Relaxed structures from a DFT study of gaseous MoOCl(OMe); name: chloro(methoxo)oxomolybdenum

They can include metastable forms and fragments. An ion may have rearranged or come apart. Learned potentials proposed many of the starting structures.

The neutral form of MoOCl(OMe) (1 C, 1 Cl, 3 H, 1 Mo and 2 O atoms, triplet), relaxed in ωB97X-D3(BJ):
8
pbc="F F F"
Mo -1.641 0.26 -0.029
O -2.56 -1.106 -0.189
Cl -2.759 2.253 0.087
C 1.441 -0.314 0.025
O 0.219 0.387 0.059
H 2.258 0.395 0.176
H 1.57 -0.807 -0.943
H 1.472 -1.068 0.816

The cation of MoOCl(OMe) (1 C, 1 Cl, 3 H, 1 Mo and 2 O atoms, charge +1, doublet), relaxed in ωB97X-D3(BJ):
8
pbc="F F F"
Mo -1.567 0.474 0.586
O -1.221 1.967 1.137
Cl -3.151 0.468 -0.921
C 1.278 -0.583 -0.187
O -0.104 -0.452 0.221
H 1.838 0.262 0.21
H 1.631 -1.526 0.23
H 1.296 -0.61 -1.276

The anion of MoOCl(OMe) (1 C, 1 Cl, 3 H, 1 Mo and 2 O atoms, charge -1, doublet), relaxed in ωB97X-D3(BJ):
8
pbc="F F F"
Mo -1.207 1.089 0.386
O -1.026 2.747 0.21
Cl -3.342 0.122 0.182
C 1.135 -0.809 -0.184
O 0.304 -0.092 0.67
H 1.802 -0.149 -0.757
H 1.769 -1.498 0.4
H 0.565 -1.41 -0.908
